Relaxed structures from a DFT study of a free-standing (10-10) film of 8 cation layers cut from α (corundum, R-3c) Al2O3; indexed on a 4.8 × 4.8 × 13.0 Å cell, 2×1 cell, bare, doped with 2 Mg for Al and 1 O vacancy per 123 Å² cell

They can include metastable forms, forms that only their symmetry keeps from distorting, and reference structures, such as a clean host or a free molecule. Many lattices were held, and may come from another functional. Learned potentials proposed many of the starting structures, and made any amorphous part.

A film (64 Al and 96 O atoms), relaxed in r2SCAN+rVV10:
160
Lattice="9.4992 0 0 0 12.9631 0 0 0 25.7" pbc="T T F"
O 2.358 2.639 7.019
O 7.155 9.121 7.031
O 6.395 5.79 7.708
O 3.124 12.273 7.701
Al 2.345 1.073 7.814
Al 1.289 3.776 7.788
Al 7.174 7.552 7.82
Al 8.227 10.257 7.796
O 8.946 3.446 7.93
O 1.234 5.551 7.945
O 0.568 9.924 7.926
O 8.284 12.033 7.954
O 4.101 7.488 8.147
O 5.42 1.009 8.164
Al 2.091 10.848 8.246
O 0.654 1.005 8.251
Al 7.425 4.368 8.261
O 8.861 7.488 8.267
Al 6.921 0.123 8.434
Al 2.596 6.604 8.424
Al 5.12 6.142 9.124
Al 4.395 12.62 9.124
O 6.33 3.385 9.309
O 3.475 5.323 9.255
O 3.19 9.861 9.288
O 6.048 11.809 9.271
O 3.302 1.233 9.378
Al 9.421 2.319 9.398
Al 0.051 6.249 9.393
O 6.217 7.714 9.381
Al 0.096 8.805 9.409
Al 9.47 12.733 9.387
O 7.957 1.125 9.481
Al 4.889 2.272 9.478
O 1.546 3.258 9.537
O 1.559 7.606 9.475
Al 4.631 8.752 9.456
O 7.974 9.749 9.549
O 1.463 11.819 9.536
O 8.051 5.341 9.552
Al 2.501 4.559 10.64
O 0.688 1.103 10.729
O 3.884 3.243 10.741
O 8.817 7.59 10.749
O 3.968 7.665 10.739
O 5.644 9.718 10.737
Al 7.028 11.051 10.658
O 5.56 1.191 10.766
Al 2.336 1.947 10.808
O 8.563 3.199 10.831
O 5.588 5.481 10.833
Al 7.175 8.433 10.817
O 0.951 9.684 10.829
O 3.931 11.949 10.813
Al 7.181 1.929 10.941
Al 7.187 4.607 10.91
O 0.849 5.418 10.854
Al 2.344 8.41 10.928
Al 2.321 11.079 10.892
O 8.671 11.914 10.881
O 1.715 3.248 12.047
O 3.084 9.766 12.047
Al 4.779 0.274 12.118
O 6.43 3.288 12.065
Al 0.096 4.092 12.098
Al 4.758 4.096 12.146
O 3.347 5.408 12.091
Al 4.764 6.735 12.086
O 7.81 9.731 12.06
Al 4.752 10.583 12.094
O 6.176 11.892 12.117
Al -0.001 0.229 12.174
O 8.108 5.415 12.232
Al 9.48 6.746 12.211
Al 9.432 10.565 12.154
O 1.4 11.89 12.209
O 3.135 1.102 12.259
O 1.616 7.575 12.34
O 6.403 7.577 12.292
O 7.874 1.084 12.373
O 4.014 11.901 13.327
O 0.774 5.41 13.36
O 5.486 5.408 13.408
O 8.754 11.883 13.441
O 0.989 1.095 13.491
Al 2.456 2.419 13.546
Al 2.408 6.238 13.489
O 3.781 7.569 13.468
Al 2.39 12.755 13.526
O 5.713 1.093 13.583
Al 7.136 2.403 13.606
O 4.079 3.254 13.64
Al 7.125 6.25 13.614
O 8.541 7.577 13.609
Al 2.293 8.892 13.602
Al 7.131 8.888 13.554
O 5.459 9.697 13.635
Al 7.109 12.711 13.582
O 8.805 3.219 13.653
O 0.674 9.736 13.653
O 3.218 1.071 14.819
Al 0.069 1.906 14.808
Al 0.045 4.574 14.772
O 1.54 7.566 14.847
Al 4.701 8.378 14.79
Al 4.707 11.056 14.759
O 7.958 1.036 14.887
O 1.439 3.301 14.872
Al 4.714 4.553 14.883
O 6.3 7.505 14.867
O 3.325 9.786 14.869
Al 0.053 11.037 14.892
O 6.328 11.795 14.934
Al 4.861 1.935 15.042
O 6.245 3.267 14.963
O 7.922 5.32 14.961
O 3.071 5.395 14.951
O 8.005 9.742 14.959
O 1.701 11.882 14.971
Al 9.387 8.425 15.06
O 3.838 7.644 16.148
O 0.928 1.166 16.164
O 3.915 3.236 16.151
Al 7.258 4.233 16.244
O 0.83 5.379 16.226
O 0.843 9.727 16.163
Al 7 10.713 16.222
O 3.932 11.86 16.219
Al 2.42 0.253 16.313
Al 2.294 4.179 16.291
O 5.672 5.272 16.319
Al 2.339 6.736 16.307
Al 2.468 10.665 16.302
O 8.587 11.752 16.322
O 5.84 1.177 16.429
O 8.699 3.124 16.411
O 8.413 7.662 16.445
O 5.559 9.6 16.391
Al 7.494 0.365 16.576
Al 6.768 6.843 16.576
Al 9.292 6.38 17.276
Al 4.968 12.862 17.266
O 3.028 5.497 17.433
Al 4.463 8.617 17.439
O 1.736 11.98 17.449
Al 0.299 2.137 17.454
O 6.469 11.976 17.536
O 7.788 5.496 17.553
O 3.605 0.952 17.746
O 1.822 3.061 17.774
O 1.155 7.434 17.756
O 2.943 9.539 17.77
Al 3.662 2.728 17.903
Al 4.715 5.433 17.88
Al 1.1 9.209 17.913
Al 0.045 11.913 17.886
O 8.765 0.712 17.999
O 5.494 7.195 17.991
O 4.734 3.865 18.669
O 0.032 10.346 18.681

A film (64 Al and 96 O atoms), relaxed in r2SCAN+rVV10:
160
Lattice="9.4992 0 0 0 12.9631 0 0 0 25.7" pbc="T T F"
O 2.417 9.144 7.024
O 7.622 2.675 7.267
O 1.574 5.827 7.665
O 7.911 12.259 7.733
O 3.909 3.377 7.807
Al 2.418 7.571 7.802
Al 3.49 10.283 7.792
Al 7.201 1.065 7.876
O 6.021 5.558 7.931
O 5.328 9.92 7.936
O 3.563 12.054 7.93
Al 6.945 4.024 8.085
O 0.662 0.984 8.175
O 5.489 1.071 8.223
Al 2.567 4.366 8.188
O 4.113 7.478 8.233
O 8.833 7.483 8.187
Al 6.839 10.856 8.268
Al 2.191 0.125 8.411
Al 7.312 6.68 8.435
Al 4.625 2.468 9.135
O 8.159 5.184 9.079
Al 0.374 6.136 9.081
Al 9.182 12.597 9.157
O 1.482 3.431 9.312
Al 4.761 6.206 9.338
O 7.932 9.862 9.316
O 1.325 11.797 9.263
O 3.239 1.132 9.441
O 1.455 7.723 9.369
Al 4.828 8.793 9.401
Al 4.753 12.824 9.413
O 8.063 1.17 9.476
Al 0.119 2.251 9.467
O 3.241 5.347 9.485
O 6.29 7.615 9.5
Al 9.376 8.758 9.499
O 3.22 9.741 9.537
O 6.216 11.838 9.549
O 6.299 3.286 9.567
Al 2.282 11.045 10.649
O 4.057 7.579 10.717
O 8.672 7.642 10.748
O 0.877 9.719 10.75
O 5.453 1.082 10.755
O 0.821 1.184 10.752
Al 7.054 1.909 10.837
O 3.809 3.213 10.769
O 8.583 3.241 10.756
Al 7.167 4.52 10.798
Al 2.404 4.584 10.839
O 0.773 5.478 10.788
Al 2.421 8.43 10.803
O 5.693 9.685 10.832
Al 2.463 1.922 10.902
O 5.564 5.429 10.865
Al 7.07 11.093 10.911
O 3.925 11.91 10.858
O 8.691 11.936 10.856
Al 7.066 8.419 10.952
O 1.678 3.285 12.035
O 3.046 9.729 12.046
Al 0.008 0.258 12.093
O 6.42 3.249 12.073
Al 0.012 4.088 12.092
Al 4.767 4.065 12.138
O 8.062 5.413 12.122
Al 9.468 6.753 12.113
O 7.831 9.76 12.067
Al 0.003 10.585 12.148
Al 4.665 10.578 12.097
O 1.421 11.888 12.102
Al 4.779 0.259 12.206
O 3.331 5.401 12.178
Al 4.742 6.704 12.155
O 6.159 11.886 12.244
O 3.149 1.096 12.341
O 7.857 1.091 12.311
O 1.612 7.581 12.25
O 6.369 7.562 12.372
O 0.73 5.414 13.314
O 5.483 5.397 13.427
O 3.988 11.888 13.365
O 8.776 11.888 13.419
O 0.979 1.089 13.475
Al 2.359 6.266 13.51
O 3.759 7.569 13.48
Al 2.297 8.897 13.542
Al 2.358 12.719 13.495
O 5.714 1.091 13.614
Al 2.451 2.406 13.589
Al 7.12 2.397 13.568
O 8.789 3.214 13.633
O 4.067 3.25 13.647
Al 7.124 6.238 13.593
O 8.535 7.571 13.578
Al 7.118 8.886 13.607
O 0.677 9.732 13.642
Al 7.135 12.725 13.62
O 5.45 9.695 13.656
O 3.212 1.078 14.847
Al 0.054 1.895 14.795
Al 0.04 4.573 14.754
O 1.533 7.546 14.811
Al 4.68 8.379 14.798
Al 4.713 11.05 14.776
O 7.954 1.022 14.876
O 1.423 3.302 14.864
Al 4.696 4.551 14.883
O 7.917 5.308 14.929
O 6.291 7.511 14.885
O 3.316 9.776 14.87
Al 0.044 11.031 14.887
O 6.241 3.258 14.959
O 3.047 5.395 14.959
Al 9.393 8.413 15.038
O 8.009 9.744 14.965
O 6.335 11.798 14.968
O 1.687 11.873 14.956
Al 4.86 1.936 15.062
O 0.916 1.16 16.153
O 3.905 3.241 16.158
Al 7.248 4.229 16.221
O 0.817 5.375 16.211
O 3.826 7.641 16.158
O 0.84 9.712 16.151
Al 6.998 10.71 16.249
O 3.926 11.853 16.229
Al 2.414 0.248 16.308
Al 2.282 4.179 16.296
O 5.661 5.268 16.317
Al 2.332 6.729 16.302
Al 2.462 10.656 16.291
O 8.583 11.748 16.324
O 5.838 1.177 16.449
O 8.691 3.117 16.392
O 8.41 7.653 16.425
O 5.557 9.599 16.415
Al 7.483 0.356 16.581
Al 6.756 6.843 16.578
Al 9.283 6.376 17.262
Al 4.96 12.858 17.279
Al 0.288 2.133 17.442
O 3.014 5.494 17.439
Al 4.454 8.613 17.45
O 1.726 11.973 17.436
O 7.781 5.491 17.534
O 6.465 11.975 17.559
O 1.147 7.428 17.741
O 3.596 0.948 17.755
O 1.808 3.057 17.769
O 2.932 9.535 17.773
Al 3.65 2.724 17.908
Al 4.704 5.426 17.88
Al 1.092 9.204 17.903
Al 0.04 11.91 17.884
O 8.759 0.71 17.995
O 5.485 7.187 17.997
O 4.718 3.861 18.676
O 0.021 10.339 18.671

A film (64 Al and 96 O atoms), relaxed in r2SCAN+rVV10:
160
Lattice="9.4992 0 0 0 12.9631 0 0 0 25.6" pbc="T T F"
O 2.343 2.627 6.996
O 7.141 9.106 7.012
O 6.377 5.781 7.691
O 3.108 12.258 7.681
Al 2.328 1.057 7.786
Al 1.277 3.767 7.764
Al 7.16 7.541 7.807
Al 8.218 10.237 7.776
O 8.932 3.436 7.899
O 1.224 5.544 7.925
O 0.558 9.909 7.912
O 8.269 12.012 7.929
O 5.4 0.993 8.131
O 4.09 7.486 8.137
O 0.638 0.988 8.226
Al 7.41 4.355 8.234
O 8.85 7.48 8.244
Al 2.079 10.835 8.233
Al 6.902 0.103 8.397
Al 2.586 6.599 8.408
Al 5.107 6.138 9.108
Al 4.379 12.611 9.106
O 3.462 5.316 9.236
O 6.027 11.787 9.234
O 3.28 1.222 9.35
O 6.317 3.363 9.281
O 3.179 9.857 9.285
O 7.939 1.11 9.439
Al 4.864 2.259 9.442
Al 9.405 2.306 9.367
Al 0.039 6.238 9.364
O 6.208 7.705 9.371
Al 0.086 8.793 9.396
Al 9.452 12.717 9.364
O 1.528 3.249 9.512
O 8.039 5.329 9.523
O 1.55 7.597 9.462
Al 4.622 8.747 9.454
O 7.961 9.733 9.532
O 1.447 11.806 9.521
Al 2.487 4.552 10.621
Al 7.01 11.029 10.616
O 0.671 1.091 10.705
O 5.529 1.17 10.725
O 3.864 3.23 10.712
O 8.811 7.577 10.726
O 3.956 7.656 10.731
O 5.631 9.706 10.736
Al 2.316 1.936 10.78
O 8.546 3.187 10.794
O 0.836 5.412 10.833
O 5.578 5.47 10.808
Al 7.167 8.418 10.818
O 0.944 9.67 10.819
O 3.912 11.947 10.803
Al 7.15 1.923 10.882
Al 7.176 4.597 10.882
Al 2.333 8.398 10.924
Al 2.314 11.067 10.876
O 8.654 11.896 10.854
O 1.694 3.233 12.02
O 6.412 3.275 12.021
O 3.081 9.76 12.042
Al 4.731 0.258 12.084
Al 0.076 4.07 12.075
Al 4.741 4.085 12.111
O 3.338 5.401 12.073
Al 4.755 6.729 12.077
O 7.806 9.717 12.058
Al 4.747 10.571 12.121
Al 9.425 10.558 12.138
O 6.152 11.872 12.062
Al 9.492 0.224 12.154
O 3.091 1.08 12.239
O 8.103 5.401 12.201
Al 9.495 6.714 12.167
O 1.388 11.874 12.194
O 7.851 1.063 12.301
O 1.618 7.564 12.339
O 6.394 7.567 12.283
O 0.773 5.389 13.344
O 5.485 5.392 13.374
O 4.016 11.878 13.356
O 8.737 11.868 13.407
Al 7.082 12.679 13.433
O 0.943 1.079 13.502
O 5.676 1.089 13.504
Al 2.408 2.389 13.516
Al 7.12 2.378 13.548
Al 2.407 6.24 13.488
O 3.798 7.575 13.47
Al 2.368 12.713 13.534
O 4.052 3.225 13.599
O 8.79 3.204 13.611
Al 7.121 6.249 13.567
O 8.546 7.563 13.551
Al 2.35 8.917 13.607
Al 7.126 8.913 13.58
O 0.694 9.724 13.645
O 5.468 9.709 13.645
Al 0.034 4.528 14.742
O 3.15 1.058 14.798
O 7.897 1.061 14.792
Al 0.028 1.888 14.843
Al 4.716 4.538 14.838
O 6.333 7.504 14.848
O 1.572 7.566 14.841
Al 4.715 8.391 14.815
O 1.429 3.239 14.869
O 6.231 3.242 14.907
O 7.917 5.328 14.929
O 3.092 5.378 14.909
Al 9.444 8.426 14.871
O 3.32 9.777 14.92
Al 0.019 11.047 14.906
Al 4.747 11.029 14.859
O 6.358 11.866 14.894
Al 4.784 1.932 14.95
O 8.058 9.743 14.984
O 1.636 11.902 14.983
Al 7.074 0.076 16.076
O 3.919 3.241 16.099
Al 2.342 4.224 16.219
Al 7.232 4.19 16.165
O 0.865 5.352 16.155
O 3.882 7.64 16.175
O 0.799 9.695 16.199
Al 2.427 0.145 16.266
O 0.832 1.07 16.294
O 5.659 1.13 16.321
O 8.747 3.153 16.296
O 5.674 5.252 16.262
O 5.607 9.605 16.317
O 3.875 11.857 16.262
O 8.567 11.923 16.315
Al 2.34 6.827 16.37
O 8.513 7.601 16.385
Al 6.787 6.786 16.517
Al 2.473 10.488 16.602
Al 7.172 10.484 16.71
Al 9.313 6.208 17.233
Al 4.868 12.872 17.342
O 3.039 5.547 17.414
Al 0.332 2.338 17.515
O 7.787 5.422 17.497
Al 4.591 8.614 17.463
Al 9.451 8.83 17.497
O 1.66 11.903 17.511
O 6.388 12.012 17.499
Al 0.135 12.706 17.516
O 1.867 3.176 17.704
O 3.517 0.97 17.766
Al 4.735 5.447 17.838
O 1.014 7.403 17.786
Al 3.662 2.747 17.855
O 5.603 7.155 17.942
O 3.257 9.59 17.894
O 8.118 9.747 17.996
O 9.063 1.086 18.442
O 4.753 3.871 18.604

A film (64 Al and 96 O atoms), relaxed in r2SCAN+rVV10:
160
Lattice="9.4992 0 0 0 12.9631 0 0 0 25.6" pbc="T T F"
O 7.075 2.653 6.978
O 1.875 9.149 7.185
O 7.911 12.296 7.62
Al 5.998 3.792 7.742
O 1.572 5.771 7.668
Al 7.069 1.077 7.751
Al 2.282 7.542 7.808
O 5.576 9.854 7.762
O 4.163 3.428 7.875
O 5.924 5.565 7.881
O 3.462 12.033 7.857
Al 2.546 10.496 8.007
O 0.65 0.992 8.111
O 3.998 7.541 8.146
O 8.82 7.465 8.134
O 5.377 0.99 8.19
Al 2.648 4.365 8.195
Al 6.918 10.84 8.15
Al 2.175 0.194 8.367
Al 7.296 6.602 8.362
O 1.326 11.66 9.017
Al 9.119 12.613 9.028
Al 0.306 6.109 9.097
Al 4.854 8.931 9.076
O 1.554 3.366 9.238
O 8.155 5.314 9.22
O 8.032 1.233 9.315
Al 4.732 6.332 9.337
O 7.998 9.907 9.28
Al 4.721 12.677 9.283
O 3.199 1.126 9.434
Al 0.108 2.268 9.42
Al 4.661 2.309 9.355
O 6.247 7.606 9.39
O 1.421 7.651 9.41
Al 9.363 8.73 9.436
O 6.247 11.827 9.445
O 6.265 3.263 9.49
O 3.275 5.346 9.474
O 3.18 9.753 9.493
Al 7.192 4.567 10.608
O 0.805 1.145 10.663
O 5.441 1.1 10.678
O 8.601 3.225 10.687
O 4.046 7.56 10.67
O 8.655 7.666 10.722
O 0.889 9.724 10.701
O 5.681 9.686 10.719
Al 2.304 10.992 10.716
O 8.707 11.964 10.75
Al 7.073 1.946 10.754
O 3.796 3.202 10.771
Al 2.425 4.597 10.835
O 0.794 5.438 10.774
O 5.559 5.434 10.826
Al 2.438 8.385 10.769
Al 7.088 11.068 10.8
O 3.92 11.892 10.78
Al 2.412 1.933 10.878
Al 7.015 8.397 10.856
Al 9.491 0.246 12.025
O 6.434 3.244 12
O 1.659 3.271 11.99
Al 9.489 4.102 12.039
O 3.057 9.726 11.999
O 7.813 9.765 11.998
Al 4.707 10.55 12.029
O 1.418 11.889 12.039
Al 4.779 0.252 12.13
Al 4.811 4.084 12.093
O 8.059 5.403 12.068
Al 4.741 6.704 12.108
Al 9.453 6.754 12.068
Al 9.481 10.562 12.087
O 6.162 11.884 12.144
O 7.853 1.088 12.225
O 3.336 5.395 12.161
O 1.608 7.577 12.219
O 3.143 1.086 12.28
O 6.363 7.564 12.314
O 0.727 5.413 13.279
O 3.991 11.883 13.286
O 8.771 11.881 13.337
O 0.973 1.081 13.406
O 5.487 5.394 13.387
O 3.756 7.57 13.436
Al 2.362 12.727 13.443
O 5.712 1.083 13.539
Al 2.456 2.41 13.543
Al 7.118 2.399 13.491
Al 7.129 6.223 13.527
Al 2.353 6.264 13.474
O 8.532 7.568 13.53
Al 2.295 8.887 13.501
Al 7.12 8.877 13.533
Al 7.127 12.72 13.54
O 4.075 3.245 13.596
O 8.788 3.208 13.578
O 0.677 9.731 13.58
O 5.451 9.691 13.589
Al 0.05 1.888 14.728
Al 0.037 4.565 14.707
Al 4.686 8.377 14.749
Al 4.707 11.049 14.705
O 7.952 1.011 14.801
O 3.211 1.072 14.783
O 1.423 3.296 14.812
Al 4.694 4.547 14.835
O 1.529 7.545 14.771
O 6.291 7.506 14.83
O 3.316 9.776 14.812
Al 0.043 11.026 14.82
O 6.244 3.25 14.898
O 7.915 5.307 14.88
O 3.045 5.392 14.918
O 8.008 9.74 14.898
O 6.332 11.791 14.889
O 1.685 11.869 14.89
Al 4.864 1.934 14.992
Al 9.385 8.407 14.99
O 0.914 1.154 16.087
O 3.905 3.234 16.103
O 3.823 7.639 16.106
O 0.838 9.712 16.092
Al 2.281 4.176 16.246
Al 7.246 4.221 16.164
O 0.816 5.368 16.167
Al 2.461 10.653 16.232
Al 6.994 10.706 16.176
O 3.924 11.853 16.161
Al 2.414 0.247 16.251
O 8.689 3.109 16.331
O 5.66 5.259 16.266
Al 2.331 6.726 16.26
O 5.553 9.596 16.347
O 8.582 11.745 16.253
O 5.838 1.169 16.378
O 8.407 7.651 16.377
Al 7.484 0.352 16.508
Al 6.756 6.834 16.518
Al 9.281 6.372 17.213
Al 4.961 12.853 17.212
Al 0.287 2.126 17.378
O 3.014 5.489 17.395
Al 4.455 8.611 17.394
O 1.724 11.971 17.373
O 7.779 5.484 17.48
O 6.465 11.968 17.485
O 3.598 0.942 17.694
O 1.808 3.046 17.712
O 1.145 7.427 17.691
O 2.931 9.536 17.715
Al 4.706 5.421 17.83
Al 1.091 9.203 17.845
Al 0.036 11.907 17.817
O 8.756 0.704 17.928
Al 3.652 2.717 17.852
O 5.486 7.185 17.94
O 4.72 3.853 18.622
O 0.018 10.34 18.609

A film (64 Al and 96 O atoms), relaxed in r2SCAN+rVV10:
160
Lattice="9.4992 0 0 0 12.9631 0 0 0 25.9" pbc="T T F"
O 7.089 2.623 6.989
O 2.405 9.108 7.006
O 1.638 5.78 7.687
O 7.864 12.262 7.677
Al 7.08 1.062 7.792
Al 6.022 3.758 7.763
Al 2.42 7.538 7.796
Al 3.475 10.246 7.772
O 4.181 3.428 7.908
O 5.977 5.533 7.928
O 5.316 9.912 7.901
O 3.529 12.023 7.933
O 0.662 1 8.141
O 8.848 7.477 8.131
O 5.393 0.998 8.244
Al 2.664 4.356 8.234
O 4.109 7.471 8.24
Al 6.836 10.835 8.227
Al 2.165 0.113 8.41
Al 7.345 6.586 8.397
Al 0.365 6.133 9.116
Al 9.137 12.613 9.093
O 8.218 5.311 9.239
O 1.287 11.793 9.233
O 1.568 3.373 9.28
O 7.937 9.849 9.273
O 8.041 1.223 9.353
Al 4.657 2.315 9.392
Al 4.796 6.235 9.375
O 6.312 7.592 9.444
O 1.471 7.7 9.36
Al 9.387 8.741 9.439
Al 4.845 8.786 9.377
Al 4.713 12.72 9.368
O 3.196 1.11 9.471
Al 0.128 2.264 9.457
O 6.281 3.25 9.511
O 3.3 5.323 9.526
O 3.226 9.733 9.523
O 6.208 11.807 9.519
Al 7.227 4.549 10.619
Al 2.266 11.034 10.621
O 5.43 1.09 10.724
O 0.792 1.176 10.746
O 8.615 3.231 10.72
O 4.08 7.573 10.721
O 8.729 7.652 10.725
O 0.895 9.708 10.712
Al 7.077 1.938 10.784
O 3.801 3.183 10.823
O 0.84 5.463 10.815
Al 2.435 8.414 10.797
O 5.705 9.666 10.799
O 3.914 11.898 10.847
O 8.67 11.95 10.791
Al 2.416 1.913 10.927
Al 2.442 4.584 10.882
O 5.588 5.419 10.859
Al 7.103 8.396 10.889
Al 7.076 11.068 10.872
O 6.428 3.241 12.002
O 1.66 3.271 12.029
O 3.066 9.713 12.036
O 7.841 9.751 12.015
Al 9.488 0.227 12.07
Al 0.006 4.118 12.101
O 8.096 5.407 12.058
Al 0.027 6.747 12.098
Al 0.014 10.55 12.101
Al 4.683 10.546 12.088
O 1.413 11.888 12.065
Al 4.749 0.219 12.165
Al 4.812 4.08 12.16
O 3.361 5.393 12.209
Al 4.76 6.709 12.174
O 6.147 11.869 12.194
O 7.849 1.085 12.257
O 1.674 7.553 12.258
O 6.398 7.553 12.309
O 3.115 1.076 12.382
O 8.764 11.855 13.34
O 0.733 5.386 13.388
O 5.522 5.405 13.412
Al 7.184 6.214 13.45
O 3.987 11.888 13.366
O 5.695 1.045 13.547
O 0.95 1.088 13.543
Al 7.09 2.454 13.51
O 3.812 7.55 13.547
O 8.581 7.582 13.496
Al 2.366 8.875 13.543
Al 2.334 12.701 13.513
Al 7.139 12.726 13.535
Al 2.407 2.431 13.573
O 4.021 3.237 13.624
O 8.753 3.259 13.568
Al 2.382 6.208 13.56
Al 7.134 8.854 13.556
O 0.699 9.669 13.583
O 5.48 9.701 13.629
Al 9.454 2.038 14.71
O 7.982 0.994 14.789
Al 4.824 2.001 14.829
O 6.164 3.234 14.809
O 1.601 7.516 14.824
O 6.367 7.551 14.804
Al 0.048 10.984 14.797
Al 4.758 11.034 14.757
O 1.625 11.811 14.83
O 1.462 3.268 14.855
Al 9.428 4.529 14.922
O 7.905 5.431 14.903
Al 4.742 8.382 14.879
Al 9.47 8.4 14.945
O 8.039 9.717 14.909
O 3.354 9.756 14.886
O 6.385 11.833 14.945
O 3.162 1.159 15.022
Al 4.914 4.59 14.976
O 3.121 5.356 15.035
O 8.894 3.042 16.135
Al 7.157 6.489 16.109
O 0.875 9.771 16.094
O 4.119 3.243 16.235
Al 7.062 10.669 16.172
Al 2.458 10.916 16.175
O 8.638 11.729 16.218
O 4.028 11.859 16.195
O 0.86 5.335 16.343
Al 2.32 6.634 16.29
O 3.872 7.6 16.334
O 8.594 7.591 16.313
O 5.558 9.621 16.335
Al 7.547 0.307 16.421
Al 2.413 4.015 16.363
O 5.64 5.565 16.391
O 5.923 1.223 16.468
Al 2.614 0.94 16.799
Al 5.084 12.737 17.235
O 1.774 2.448 17.301
O 1.749 12.438 17.259
Al 9.436 6.485 17.38
Al 5.064 2.466 17.523
O 3.054 5.375 17.527
Al 4.392 8.89 17.534
O 6.592 11.929 17.502
Al 4.549 6.277 17.565
O 8.83 0.748 17.683
Al 0.032 2.409 17.665
O 2.916 9.848 17.693
Al 0.113 12.037 17.74
O 7.877 5.781 17.805
O 1.295 7.531 17.764
Al 1.182 9.323 17.816
O 4.026 1.026 17.952
Al 7.53 4.178 18.374
O 5.985 3.501 18.491
O 5.028 7.624 18.545
O 0.198 10.527 18.589
O 8.924 3.403 18.911

A film (62 Al, 2 Mg and 95 O atoms), relaxed in r2SCAN+rVV10:
159
Lattice="9.4992 0 0 0 12.9631 0 0 0 25.6" pbc="T T F"
O 2.355 2.64 6.98
O 7.154 9.111 7.013
O 6.391 5.79 7.696
O 3.121 12.262 7.668
Al 2.342 1.07 7.769
Al 1.29 3.78 7.754
Al 7.171 7.547 7.811
Al 8.226 10.248 7.776
O 8.946 3.456 7.902
O 1.237 5.554 7.925
O 0.565 9.913 7.904
O 8.283 12.025 7.925
O 5.418 0.998 8.124
O 4.098 7.49 8.142
O 0.653 1.003 8.21
Al 7.425 4.37 8.247
Al 2.088 10.839 8.22
O 8.858 7.484 8.261
Al 6.92 0.117 8.4
Al 2.595 6.604 8.412
Al 5.121 6.139 9.115
Al 4.394 12.614 9.085
O 6.048 11.803 9.242
O 3.302 1.232 9.332
O 6.328 3.373 9.272
O 3.474 5.329 9.25
O 3.182 9.858 9.279
Al 9.467 12.732 9.348
O 7.958 1.127 9.437
Al 4.887 2.269 9.438
Al 9.42 2.323 9.361
Al 0.052 6.249 9.391
O 6.214 7.71 9.373
Al 0.093 8.802 9.394
O 1.549 3.256 9.496
O 8.046 5.347 9.54
O 1.557 7.601 9.465
Al 4.625 8.746 9.452
O 7.971 9.744 9.53
O 1.457 11.815 9.504
Al 2.501 4.556 10.628
Al 7.024 11.046 10.633
O 0.686 1.102 10.685
O 5.561 1.187 10.723
Al 2.332 1.948 10.746
O 3.89 3.244 10.708
O 8.817 7.591 10.747
O 3.964 7.666 10.746
O 5.636 9.718 10.718
O 8.567 3.207 10.798
O 0.851 5.415 10.845
O 5.59 5.479 10.823
Al 7.174 8.43 10.809
O 0.948 9.681 10.808
O 3.928 11.946 10.779
O 8.666 11.914 10.847
Al 7.178 1.942 10.887
Al 7.202 4.628 10.914
Al 2.335 8.402 10.921
Al 2.318 11.072 10.859
O 1.724 3.249 11.989
O 6.432 3.29 12.024
O 7.796 9.74 12.043
O 3.076 9.763 12.042
Al 9.489 0.224 12.125
Al 4.779 0.266 12.066
Al 0.102 4.096 12.084
Al 4.77 4.105 12.112
O 3.354 5.406 12.097
Al 4.774 6.741 12.092
Al 4.747 10.569 12.076
Al 9.426 10.565 12.131
O 6.166 11.884 12.094
O 3.137 1.101 12.202
O 8.111 5.432 12.241
Al 9.47 6.759 12.226
O 1.394 11.889 12.169
O 7.869 1.081 12.32
O 1.612 7.573 12.335
O 6.394 7.597 12.281
O 3.988 11.905 13.284
O 0.991 1.081 13.436
Al 2.486 2.392 13.446
O 0.788 5.41 13.368
O 5.505 5.429 13.396
O 8.749 11.886 13.413
O 5.715 1.077 13.531
Al 7.158 2.394 13.537
Al 2.411 6.227 13.493
O 3.754 7.554 13.497
Al 7.081 8.914 13.541
Al 2.37 12.748 13.488
O 8.813 3.222 13.584
O 4.092 3.26 13.605
O 8.523 7.598 13.621
Al 2.273 8.908 13.589
O 5.413 9.714 13.646
O 0.681 9.763 13.62
Al 7.102 12.7 13.555
Al 7.142 6.268 13.672
Al 0.071 1.916 14.738
O 1.468 3.272 14.712
Al 4.668 11.089 14.704
O 7.963 1.041 14.836
O 3.241 1.068 14.767
Al 0.067 4.56 14.796
O 1.504 7.6 14.812
O 6.263 7.586 14.832
O 6.278 3.252 14.877
Al 4.76 4.579 14.875
Al 4.583 8.309 14.888
O 3.344 9.756 14.941
O 8 9.761 14.938
Al 0.066 11.037 14.866
O 6.305 11.782 14.928
Al 4.88 1.945 14.963
O 3.104 5.394 15.016
O 8.012 5.364 14.986
O 1.721 11.887 14.956
Al 9.34 8.422 15.105
O 0.976 1.232 16.105
O 3.929 3.242 16.096
Al 2.299 4.051 16.051
Al 7.251 4.245 16.14
O 0.809 9.749 16.137
O 8.826 3.186 16.205
O 5.692 5.231 16.227
Al 7.036 10.755 16.24
O 3.955 11.855 16.225
Al 2.433 0.278 16.267
O 1.016 5.338 16.273
Al 2.178 6.873 16.292
O 3.81 7.538 16.312
O 8.595 11.806 16.28
O 5.848 1.216 16.374
Al 2.453 10.679 16.376
Al 7.499 0.412 16.532
O 8.418 7.696 16.533
Al 6.681 7.74 16.605
O 5.886 9.407 16.626
Al 4.98 12.914 17.238
Al 0.329 2.214 17.369
O 1.717 12.079 17.434
Mg 9.153 6.171 17.499
O 6.487 12.045 17.519
O 3.641 1.034 17.724
O 1.882 3.173 17.683
Al 3.721 2.828 17.849
O 7.563 4.925 17.823
O 1.255 7.433 17.772
Mg 4.395 8.59 17.82
O 2.786 9.676 17.843
O 8.766 0.814 17.921
Al 1.041 9.211 17.908
Al 0.033 11.963 17.851
Al 5.789 5.342 17.992
O 5.844 7.141 18.093
O 4.683 4.088 18.581
O 9.447 10.39 18.62
